Relaxed structures from a DFT study of gaseous TiCl2(NMe2)2; name: dichlorobis(dimethylamido)titanium

They can include metastable forms and fragments. An ion may have rearranged or come apart. Learned potentials proposed many of the starting structures.

The cation of TiCl2(NMe2)2 (4 C, 2 Cl, 12 H, 2 N and 1 Ti atoms, charge +1, doublet), relaxed in ωB97X-D3(BJ):
21
pbc="F F F"
Ti -0.058 0.549 1.374
Cl -1.951 0.848 2.383
Cl 1.745 0.817 2.544
C -1.175 1.804 -1.005
N 0.018 1.407 -0.263
C 1.277 1.78 -0.902
H -1.196 2.9 -1.116
H -1.154 1.351 -2.01
H -2.086 1.485 -0.481
H 1.327 2.876 -1.012
H 2.135 1.448 -0.302
H 1.333 1.325 -1.904
C 1.198 -2 0.344
N -0.038 -1.295 0.61
C -1.248 -2.02 0.287
H 2.068 -1.366 0.556
H 1.246 -2.9 0.983
H 1.219 -2.334 -0.708
H -2.136 -1.395 0.443
H -1.318 -2.911 0.938
H -1.207 -2.371 -0.758

The anion of TiCl2(NMe2)2 (4 C, 2 Cl, 12 H, 2 N and 1 Ti atoms, charge -1, doublet), relaxed in ωB97X-D3(BJ):
21
pbc="F F F"
Ti 0.07 1.24 -0.232
Cl 0.14 2.15 -2.403
Cl 0.137 2.871 1.465
C 1.54 -1.064 0.994
N 1.548 0.019 0.044
C 2.857 0.25 -0.517
H 1.845 -2.031 0.532
H 2.232 -0.885 1.847
H 0.529 -1.197 1.411
H 2.823 1.088 -1.233
H 3.615 0.498 0.26
H 3.239 -0.639 -1.067
C -2.798 0.713 0.367
N -1.538 0.171 -0.079
C -1.669 -1.163 -0.608
H -3.551 0.766 -0.451
H -2.656 1.733 0.761
H -3.25 0.104 1.181
H -2.055 -1.881 0.152
H -0.69 -1.535 -0.951
H -2.367 -1.209 -1.474
